Relaxed structures: I4/mcm V5Si3(101) on I4/mcm Zr2Ni(110)

2 cells of V5Si3(101) on 4 of Zr2Ni(110), with [010] along [1-10]; the film is strained by +0.2% and −2.3% in the plane and +0.8% along its normal. The learned potential PET-MAD placed the film on the substrate, for up to three pairs of terminations. DFT then relaxed up to 6 Å on each side of the interface, with the rest of the substrate held and the rest of the film rigid, and the same atoms of each slab alone.

The interface (24 Ni, 36 Si, 60 V and 48 Zr atoms), relaxed in r2SCAN+rVV10:
168
Lattice="0 9.1227 0 -10.47 0 0 0 0 40.32" pbc="T T F"
Zr -5.237 2.284 7.437
Zr -0.002 2.284 7.437
Zr -7.854 6.846 7.437
Zr -2.619 6.846 7.437
Ni -9.165 0.001 8.076
Ni -6.549 0.004 8.077
Ni -3.93 0.001 8.076
Ni -1.314 0.004 8.077
Ni -9.167 4.565 8.077
Ni -6.547 4.563 8.076
Ni -3.932 4.565 8.077
Ni -1.312 4.563 8.076
Zr -7.854 2.281 8.911
Zr -2.619 2.281 8.911
Zr -5.237 6.843 8.911
Zr -0.002 6.843 8.911
Zr -5.24 0.789 10.328
Zr -0.005 0.789 10.328
Zr -5.242 3.772 10.331
Zr -0.006 3.772 10.331
Zr -7.858 5.351 10.328
Zr -2.623 5.351 10.328
Zr -7.859 8.334 10.331
Zr -2.624 8.334 10.331
Zr -7.853 2.283 11.859
Zr -2.618 2.283 11.859
Zr -5.236 6.844 11.859
Zr -0.001 6.844 11.859
Ni -9.161 0 12.653
Ni -6.544 0 12.653
Ni -3.926 0 12.653
Ni -1.309 0 12.653
Ni -9.161 4.561 12.653
Ni -6.544 4.561 12.653
Ni -3.926 4.561 12.653
Ni -1.309 4.561 12.653
Zr -5.235 2.281 13.437
Zr 0 2.281 13.437
Zr -7.853 6.842 13.437
Zr -2.618 6.842 13.437
Zr -2.615 3.789 14.948
Zr -5.228 5.334 14.931
Zr -5.205 8.355 14.924
Zr -0.013 8.355 14.938
Zr -7.858 0.787 14.965
Zr -2.598 0.821 14.957
Zr -7.862 3.715 14.976
Zr -0.019 5.295 14.968
Zr -7.889 6.656 16.2
Zr -2.564 7.022 16.368
Zr -0.013 2.219 16.524
Zr -5.206 2.266 16.487
Ni -6.547 9.031 17.134
Ni -3.958 4.544 17.155
Ni -1.358 4.542 17.18
Ni -9.123 9.004 17.188
Ni -3.817 0.021 17.368
Ni -1.252 0.053 17.428
Ni -9.128 4.631 17.41
Ni -6.649 4.639 17.352
Zr -5.19 6.832 18.001
Zr -7.817 2.222 18.083
Zr -0.1 6.796 18.216
Zr -2.667 2.281 18.503
Zr -7.774 7.369 18.885
Zr -2.82 5.603 19.148
Zr -5.438 0.611 19.402
Zr -5.332 3.79 19.379
Zr -0.212 3.761 19.405
Zr -9.927 0.526 19.633
Zr -2.482 8.681 19.814
Zr -8.056 4.618 20.232
Si -2.258 3.907 21.124
V -9.249 7.007 21.215
Si -4.017 7.052 21.156
Si -7.482 8.729 21.186
V -4.011 2.231 21.283
Si -9.237 2.494 21.296
V -6.84 1.934 21.357
V -1.487 6.311 21.394
V -6.394 6.513 21.439
V -1.151 1.817 21.61
Si -0.708 8.572 21.872
Si -6.018 4.096 21.956
V -5.154 0.011 22.187
V -10.453 4.524 22.212
V -3.87 5.017 22.657
V -9.143 0.472 22.799
Si -8.335 5.529 23.021
Si -3.126 0.953 23.197
V -2.655 7.71 23.328
V -7.894 3.157 23.385
Si -5.009 7.039 23.421
Si -10.259 2.503 23.499
V -5.024 2.465 23.462
V -10.25 7.018 23.454
V -2.212 3.159 23.581
V -7.438 7.718 23.556
Si -6.97 0.981 23.874
Si -1.759 5.546 23.896
V -0.947 0.447 24.233
V -6.207 5.033 24.246
V -4.933 9.111 24.831
V -10.18 4.557 24.853
Si -4.171 4.018 25.194
Si -9.402 8.553 25.21
V -8.933 1.799 25.505
V -3.693 6.379 25.479
V -6.081 2.504 25.585
Si -0.859 2.501 25.596
Si -6.081 7.074 25.576
V -0.846 7.063 25.585
V -3.265 1.831 25.711
V -8.471 6.373 25.682
Si -8.006 4.003 25.937
Si -2.766 8.574 25.92
V -2.022 4.558 26.328
V -7.257 9.12 26.328
V -0.751 0.442 26.954
V -5.987 5.003 26.954
Si -5.232 0.988 27.336
Si -10.467 5.55 27.336
V -9.983 3.18 27.587
V -4.748 7.741 27.587
V -7.149 2.5 27.696
Si -1.913 2.497 27.698
Si -7.148 7.058 27.698
V -1.914 7.062 27.696
V -4.307 3.182 27.788
V -9.542 7.744 27.788
Si -9.063 0.986 28.068
Si -3.828 5.548 28.068
V -3.069 0.437 28.405
V -8.304 4.998 28.405
V -1.8 4.555 29.055
V -7.035 9.117 29.055
Si -6.25 4.023 29.383
Si -1.015 8.585 29.383
V -0.577 1.831 29.662
V -5.812 6.392 29.662
V -8.198 2.525 29.81
Si -2.991 2.495 29.804
Si -8.226 7.056 29.804
V -2.963 7.086 29.81
V -5.339 1.832 29.919
V -0.104 6.393 29.919
Si -10.084 4.017 30.082
Si -4.849 8.578 30.082
V -4.101 4.543 30.616
V -9.336 9.104 30.616
V -2.823 0.426 31.131
V -8.058 4.987 31.131
Si -7.276 1.076 31.514
Si -2.041 5.638 31.514
V -1.574 3.249 31.605
V -6.809 7.81 31.605
V -6.26 3.252 31.835
V -1.025 7.813 31.835
V -9.28 2.586 31.922
V -4.045 7.147 31.922
Si -3.927 2.415 32.136
Si -9.162 6.977 32.136
Si -0.677 1.067 32.298
Si -5.912 5.628 32.298
V -5.127 0.31 32.424
V -10.362 4.871 32.424
V -9.001 0.098 32.925
V -3.766 4.659 32.925

The strained slab of I4/mcm V5Si3(101) alone (36 Si and 60 V atoms), relaxed in r2SCAN+rVV10:
96
Lattice="0 9.1227 0 -10.47 0 0 0 0 25.6" pbc="T T F"
Si -2.16 3.955 6.869
Si -7.395 8.517 6.869
Si -9.241 2.579 7.027
Si -4.006 7.141 7.027
V -4.015 2.394 7.133
V -9.25 6.956 7.133
V -6.886 1.76 7.199
V -1.651 6.321 7.199
V -1.213 1.831 7.452
Si -5.925 3.982 7.527
V -6.448 6.392 7.452
Si -0.69 8.543 7.527
V -5.21 0.035 7.913
V -10.446 4.596 7.913
V -9.103 0.46 8.392
V -3.868 5.021 8.391
Si -3.168 0.963 8.983
Si -8.403 5.524 8.983
V -7.816 3.156 9.12
V -2.581 7.718 9.119
Si -10.198 2.517 9.223
V -5.016 2.496 9.229
V -10.251 7.057 9.229
Si -4.963 7.079 9.223
V -2.161 3.137 9.347
V -7.396 7.698 9.347
Si -6.976 0.974 9.662
Si -1.741 5.536 9.662
V -0.943 0.462 9.944
V -6.178 5.024 9.944
V -4.94 -0.001 10.64
V -10.175 4.561 10.64
Si -4.155 4.029 10.962
Si -9.39 8.59 10.962
V -8.91 1.829 11.257
Si -0.838 2.495 11.349
V -3.675 6.39 11.257
Si -6.072 7.056 11.349
V -6.061 2.508 11.359
V -0.826 7.07 11.359
V -3.251 1.839 11.479
V -8.486 6.401 11.479
Si -7.983 4.022 11.689
Si -2.748 8.583 11.689
V -7.242 0 12.097
V -2.007 4.562 12.097
V -0.737 0.445 12.724
V -5.972 5.007 12.724
Si -5.217 0.992 13.106
Si -10.452 5.553 13.106
V -9.968 3.183 13.356
V -4.733 7.745 13.356
V -7.134 2.504 13.465
Si -1.898 2.5 13.468
Si -7.133 7.061 13.468
V -1.899 7.065 13.465
V -4.293 3.186 13.557
V -9.527 7.747 13.557
Si -9.048 0.99 13.837
Si -3.813 5.551 13.837
V -3.054 0.44 14.174
V -8.289 5.002 14.174
V -1.785 4.559 14.824
V -7.02 9.12 14.824
Si -6.236 4.027 15.152
Si -1 8.588 15.152
V -0.562 1.834 15.431
V -5.797 6.395 15.431
V -8.183 2.528 15.58
Si -2.976 2.498 15.574
Si -8.211 7.06 15.574
V -2.948 7.09 15.58
V -5.324 1.835 15.688
V -0.089 6.396 15.688
Si -10.069 4.02 15.852
Si -4.834 8.582 15.852
V -4.086 4.546 16.385
V -9.321 9.107 16.385
V -2.808 0.429 16.901
V -8.043 4.99 16.901
Si -7.261 1.08 17.283
Si -2.026 5.641 17.283
V -1.559 3.252 17.375
V -6.794 7.814 17.375
V -6.245 3.256 17.605
V -1.01 7.817 17.605
V -9.265 2.59 17.692
V -4.03 7.151 17.692
Si -3.912 2.419 17.905
Si -9.147 6.98 17.905
Si -0.662 1.07 18.068
Si -5.897 5.631 18.068
V -5.112 0.313 18.193
V -10.348 4.874 18.193
V -8.986 0.102 18.695
V -3.751 4.663 18.695

The interface (24 Ni, 36 Si, 60 V and 48 Zr atoms), relaxed in r2SCAN+rVV10:
168
Lattice="0 9.1227 0 -10.47 0 0 0 0 38.4" pbc="T T F"
Zr -5.237 2.284 6.645
Zr -0.002 2.284 6.645
Zr -7.854 6.846 6.645
Zr -2.619 6.846 6.645
Ni -9.165 0.001 7.285
Ni -6.549 0.004 7.285
Ni -3.93 0.001 7.285
Ni -1.314 0.004 7.285
Ni -9.167 4.565 7.285
Ni -6.547 4.563 7.285
Ni -3.932 4.565 7.285
Ni -1.312 4.563 7.285
Zr -7.854 2.281 8.12
Zr -2.619 2.281 8.12
Zr -5.237 6.843 8.12
Zr -0.002 6.843 8.12
Zr -5.24 0.789 9.537
Zr -0.005 0.789 9.537
Zr -5.242 3.772 9.54
Zr -0.006 3.772 9.54
Zr -7.858 5.351 9.537
Zr -2.623 5.351 9.537
Zr -7.859 8.334 9.54
Zr -2.624 8.334 9.54
Zr -7.853 2.283 11.067
Zr -2.618 2.283 11.067
Zr -5.236 6.844 11.067
Zr -0.001 6.844 11.067
Ni -9.161 0 11.862
Ni -6.544 0 11.862
Ni -3.926 0 11.862
Ni -1.309 0 11.862
Ni -9.161 4.561 11.862
Ni -6.544 4.561 11.862
Ni -3.926 4.561 11.862
Ni -1.309 4.561 11.862
Zr -5.235 2.281 12.646
Zr 0 2.281 12.646
Zr -7.853 6.842 12.646
Zr -2.618 6.842 12.646
Zr -7.863 0.775 14.145
Zr -2.612 0.769 14.128
Zr -7.853 3.764 14.15
Zr -2.6 3.777 14.119
Zr -5.222 5.361 14.131
Zr -10.465 5.318 14.154
Zr -10.442 8.33 14.162
Zr -5.254 8.359 14.154
Zr -10.463 2.198 15.512
Zr -5.214 2.35 15.483
Zr -2.532 6.796 15.804
Zr -7.891 6.956 15.875
Ni -3.904 9.018 16.348
Ni -6.566 0.018 16.435
Ni -1.255 4.604 16.429
Ni -9.104 4.717 16.382
Ni -6.547 4.732 16.356
Ni -3.871 4.703 16.389
Ni -1.312 9.006 16.425
Ni -9.23 9.11 16.568
Zr -2.6 2.327 17.056
Zr -7.795 2.284 17.16
Zr -5.27 6.987 17.771
Zr -10.389 6.756 18.048
Zr -5.067 1.123 18.313
Zr -10.219 3.482 18.251
Zr -5.219 3.919 18.351
Zr -0.384 0.732 18.651
Zr -2.783 8.23 18.716
Zr -2.48 5.015 18.941
Zr -7.734 5.226 18.882
Zr -7.814 8.685 18.89
V -5.206 9.021 20.338
V -10.449 4.832 20.368
V -6.382 2.405 20.635
Si -1.154 2.663 20.55
Si -6.437 7 20.556
V -9.178 1.914 20.71
Si -9.777 8.633 20.724
V -3.519 1.903 20.791
V -4.002 6.522 20.824
V -1.145 6.996 20.777
Si -4.504 4.114 20.87
V -8.806 6.492 21.122
Si -8.317 4.07 21.31
Si -3.055 8.672 21.381
V -7.517 0.04 21.681
V -2.255 4.648 21.76
V -1.006 0.578 22.14
V -6.311 5.083 22.206
Si -5.48 1.059 22.576
Si -0.283 5.644 22.742
V -10.297 3.237 22.801
V -5.041 7.782 22.813
Si -2.192 2.529 22.882
V -7.377 2.55 22.899
Si -7.389 7.129 22.963
V -2.197 7.104 22.966
V -4.59 3.212 23.132
V -9.832 7.832 23.133
Si -9.331 1.077 23.279
Si -4.136 5.598 23.345
V -3.345 0.513 23.708
V -8.552 5.076 23.702
V -7.331 0.07 24.333
V -2.095 4.598 24.331
Si -6.552 4.055 24.695
Si -1.326 8.639 24.699
V -0.814 1.872 24.936
V -6.07 6.421 24.979
V -8.46 2.544 25.052
Si -3.209 2.547 25.064
Si -8.459 7.121 25.072
V -3.231 7.112 25.078
V -5.625 1.87 25.165
V -0.41 6.453 25.206
Si -10.364 4.069 25.387
Si -5.141 8.623 25.4
V -9.632 0.061 25.818
V -4.397 4.623 25.818
V -3.126 0.506 26.444
V -8.361 5.068 26.444
Si -7.607 1.052 26.826
Si -2.372 5.614 26.826
V -1.876 3.245 27.039
V -7.111 7.806 27.039
V -9.533 2.554 27.18
Si -4.298 2.577 27.165
Si -9.533 7.138 27.165
V -4.298 7.115 27.18
V -6.693 3.253 27.274
V -1.458 7.814 27.274
Si -0.967 1.049 27.559
Si -6.202 5.61 27.559
V -5.426 0.498 27.873
V -0.192 5.06 27.873
V -9.429 0.042 28.576
V -4.194 4.603 28.576
Si -8.627 4.071 28.88
Si -3.392 8.632 28.88
V -2.942 1.889 29.099
V -8.177 6.45 29.099
Si -5.381 2.546 29.27
V -0.089 2.551 29.343
V -5.324 7.112 29.343
Si -0.146 7.108 29.27
V -7.731 1.877 29.459
Si -1.951 4.072 29.494
V -2.496 6.439 29.459
Si -7.186 8.634 29.494
V -1.239 0.035 30.086
V -6.474 4.596 30.086
V -5.204 0.511 30.623
V -10.439 5.072 30.623
V -3.872 3.274 31.011
V -9.107 7.835 31.011
Si -9.722 1.075 31.135
Si -4.487 5.636 31.135
V -8.672 3.256 31.309
V -3.437 7.817 31.309
V -1.198 2.731 31.404
V -6.433 7.293 31.404
Si -2.98 1.091 31.595
Si -6.292 2.601 31.566
Si -8.215 5.653 31.595
Si -1.057 7.163 31.566
V -7.446 0.473 31.804
V -2.211 5.035 31.804

The strained slab of I4/mcm V5Si3(101) alone (36 Si and 60 V atoms), relaxed in r2SCAN+rVV10:
96
Lattice="0 9.1227 0 -10.47 0 0 0 0 25.6" pbc="T T F"
V -5.259 0.094 7.114
V -0.024 4.655 7.114
Si -1.201 2.533 7.302
Si -4.527 4.115 7.314
Si -6.436 7.095 7.302
Si -9.762 8.677 7.314
V -6.265 2.405 7.508
V -1.03 6.966 7.508
V -9.275 1.96 7.598
V -4.04 6.521 7.598
V -3.638 1.936 7.846
Si -8.213 4.115 7.777
V -8.873 6.497 7.846
Si -2.979 8.676 7.777
V -7.527 0.052 8.282
V -2.292 4.613 8.282
V -1.023 0.553 8.816
V -6.258 5.114 8.816
Si -5.563 1.047 9.417
V -10.244 3.235 9.438
Si -0.328 5.608 9.417
V -5.009 7.797 9.438
V -7.426 2.583 9.555
Si -2.114 2.589 9.615
V -2.191 7.144 9.555
Si -7.349 7.15 9.615
V -4.558 3.219 9.78
V -9.793 7.781 9.78
Si -9.343 1.05 10.026
Si -4.107 5.612 10.026
V -3.3 0.541 10.316
V -8.535 5.102 10.316
V -7.321 0.06 11.038
V -2.086 4.621 11.038
Si -6.54 4.072 11.341
Si -1.305 8.634 11.341
V -0.82 1.867 11.648
V -6.055 6.429 11.648
V -8.431 2.558 11.744
Si -3.211 2.55 11.732
Si -8.446 7.111 11.732
V -3.196 7.12 11.744
V -5.63 1.882 11.866
V -0.395 6.443 11.866
Si -10.345 4.066 12.055
Si -5.11 8.627 12.055
V -9.618 0.066 12.489
V -4.383 4.627 12.489
V -3.113 0.511 13.115
V -8.348 5.072 13.115
Si -7.593 1.057 13.497
Si -2.358 5.618 13.497
V -1.862 3.249 13.711
V -7.097 7.81 13.711
Si -4.285 2.581 13.836
Si -9.52 7.143 13.836
V -9.519 2.558 13.851
V -6.679 3.257 13.945
V -4.284 7.12 13.851
V -1.444 7.819 13.945
Si -0.953 1.053 14.23
Si -6.188 5.615 14.23
V -5.413 0.503 14.544
V -0.178 5.064 14.544
V -9.416 0.046 15.247
V -4.181 4.608 15.247
Si -8.613 4.075 15.551
Si -3.378 8.637 15.551
V -2.928 1.893 15.77
V -8.163 6.454 15.77
Si -5.368 2.551 15.941
Si -0.133 7.112 15.941
V -0.076 2.555 16.014
V -5.311 7.117 16.014
V -7.717 1.882 16.131
V -2.482 6.443 16.131
Si -1.938 4.077 16.166
Si -7.173 8.638 16.166
V -1.226 0.039 16.758
V -6.461 4.601 16.758
V -5.19 0.515 17.294
V -10.425 5.077 17.294
V -3.859 3.278 17.682
V -9.094 7.84 17.682
Si -9.709 1.079 17.806
Si -4.474 5.641 17.806
V -8.659 3.26 17.981
V -3.424 7.822 17.981
V -1.184 2.736 18.075
V -6.419 7.297 18.075
Si -6.279 2.606 18.237
Si -1.044 7.167 18.237
Si -2.966 1.096 18.266
Si -8.201 5.657 18.266
V -7.432 0.477 18.475
V -2.197 5.039 18.475

The interface (24 Ni, 36 Si, 60 V and 48 Zr atoms), relaxed in r2SCAN+rVV10:
168
Lattice="0 9.1227 0 -10.47 0 0 0 0 38.4" pbc="T T F"
Zr -5.237 0.874 6.699
Zr -0.002 0.874 6.699
Zr -5.235 3.708 6.721
Zr 0 3.708 6.721
Zr -7.854 5.435 6.699
Zr -2.619 5.435 6.699
Zr -7.853 8.27 6.721
Zr -2.618 8.27 6.721
Zr -7.854 2.288 7.871
Zr -2.619 2.288 7.871
Zr -5.236 6.85 7.871
Zr -0.001 6.85 7.871
Ni -9.163 0.007 8.816
Ni -6.543 0.006 8.816
Ni -3.928 0.007 8.816
Ni -1.308 0.006 8.816
Ni -9.16 4.568 8.816
Ni -6.546 4.569 8.816
Ni -3.925 4.568 8.816
Ni -1.311 4.569 8.816
Zr -5.237 2.284 9.591
Zr -0.002 2.284 9.591
Zr -7.855 6.845 9.591
Zr -2.62 6.845 9.591
Zr -7.856 0.785 11.096
Zr -2.621 0.785 11.096
Zr -7.854 3.777 11.096
Zr -2.619 3.777 11.096
Zr -5.238 5.346 11.096
Zr -0.003 5.346 11.096
Zr -5.237 8.338 11.096
Zr -0.002 8.338 11.096
Zr -5.235 2.281 12.613
Zr 0 2.281 12.613
Zr -7.853 6.842 12.613
Zr -2.618 6.842 12.613
Ni -9.161 0 13.396
Ni -6.544 0 13.396
Ni -3.926 0 13.396
Ni -1.309 0 13.396
Ni -9.161 4.561 13.396
Ni -6.544 4.561 13.396
Ni -3.926 4.561 13.396
Ni -1.309 4.561 13.396
Zr -7.831 2.281 13.95
Zr -0.037 6.837 14.1
Zr -5.183 6.828 14.26
Zr -2.649 2.276 14.383
Zr -7.851 8.342 15.536
Zr -0.087 0.773 15.601
Zr -0.042 3.818 15.61
Zr -7.791 5.366 15.622
Zr -5.181 0.733 15.741
Zr -2.642 5.357 15.749
Zr -5.153 3.752 15.819
Zr -2.63 8.33 15.879
Zr -7.829 2.402 16.586
Zr -0.045 6.89 16.928
Zr -5.036 6.747 17.432
Ni -6.644 8.889 17.794
Ni -9.065 9.003 17.782
Ni -1.345 4.28 17.924
Zr -2.786 2.162 17.954
Ni -6.674 4.48 18.027
Ni -9.307 4.617 17.994
Ni -1.177 9.118 18.14
Ni -4.187 0.015 18.283
Ni -4.122 4.486 18.315
Zr -9.791 2.102 18.396
Zr -8.058 6.783 18.616
Zr -6.368 1.918 18.94
Zr -1.893 6.485 19.052
Si -6.027 5.759 19.907
Si -7.943 9.078 19.977
Si -1.014 1.368 20.144
V -7.98 4.208 20.101
Si -2.696 4.176 20.054
V -2.687 8.807 20.125
V -0.317 3.714 20.217
V -5.578 8.155 20.153
V -10.317 8.341 20.261
V -5.063 3.618 20.481
Si -9.919 5.935 20.525
Si -4.527 1.239 20.594
V -3.883 6.358 20.951
V -9.133 1.867 21.055
V -7.826 6.894 21.511
V -2.63 2.294 21.664
Si -1.809 7.362 21.887
Si -7.081 2.837 21.977
V -6.558 0.455 22.136
V -1.344 5.006 22.131
V -8.988 4.371 22.246
Si -3.7 4.362 22.311
Si -8.942 8.907 22.251
V -3.703 8.867 22.299
V -0.903 0.419 22.446
V -6.141 5.016 22.403
Si -0.439 2.833 22.712
Si -5.672 7.394 22.686
V -4.883 2.295 23.042
V -10.127 6.878 23.01
V -8.867 1.842 23.667
V -3.634 6.408 23.667
Si -8.101 5.87 24.007
Si -2.883 1.278 24.07
V -2.389 3.651 24.317
V -7.611 8.232 24.292
V -10.002 4.357 24.405
Si -4.785 4.351 24.405
Si -10.002 8.902 24.401
V -4.787 8.895 24.408
V -7.188 3.684 24.518
V -1.941 8.218 24.51
Si -6.693 1.303 24.74
Si -1.455 5.851 24.735
V -0.715 1.844 25.145
V -5.95 6.405 25.145
V -4.679 2.288 25.771
V -9.914 6.85 25.771
Si -9.16 2.835 26.153
Si -3.925 7.396 26.153
V -8.676 0.465 26.404
V -3.441 5.026 26.404
Si -5.841 4.343 26.515
V -0.607 4.347 26.513
V -5.842 8.908 26.513
Si -0.606 8.905 26.515
V -3 0.467 26.605
V -8.235 5.029 26.605
Si -2.521 2.833 26.885
Si -7.756 7.394 26.885
V -6.997 2.283 27.222
V -1.762 6.845 27.222
V -0.492 1.841 27.871
V -5.728 6.402 27.871
Si -4.943 1.308 28.2
Si -10.178 5.87 28.2
V -4.505 3.677 28.479
V -9.74 8.239 28.479
Si -6.919 4.341 28.621
V -1.655 4.371 28.627
V -6.89 8.933 28.627
Si -1.684 8.903 28.621
V -9.267 3.678 28.736
V -4.032 8.24 28.736
Si -8.777 1.302 28.899
Si -3.542 5.864 28.899
V -2.794 1.828 29.433
V -8.029 6.389 29.433
V -6.751 2.272 29.948
V -1.516 6.834 29.948
Si -0.734 2.923 30.331
Si -5.969 7.484 30.331
V -0.266 0.534 30.422
V -5.501 5.096 30.422
V -4.952 0.537 30.652
V -2.737 4.433 30.739
V -10.188 5.099 30.652
V -7.972 8.994 30.739
Si -7.854 4.262 30.953
Si -2.619 8.823 30.953
Si -4.604 2.913 31.115
Si -9.839 7.475 31.115
V -9.055 2.156 31.241
V -3.82 6.718 31.241
V -2.459 1.945 31.742
V -7.694 6.506 31.742
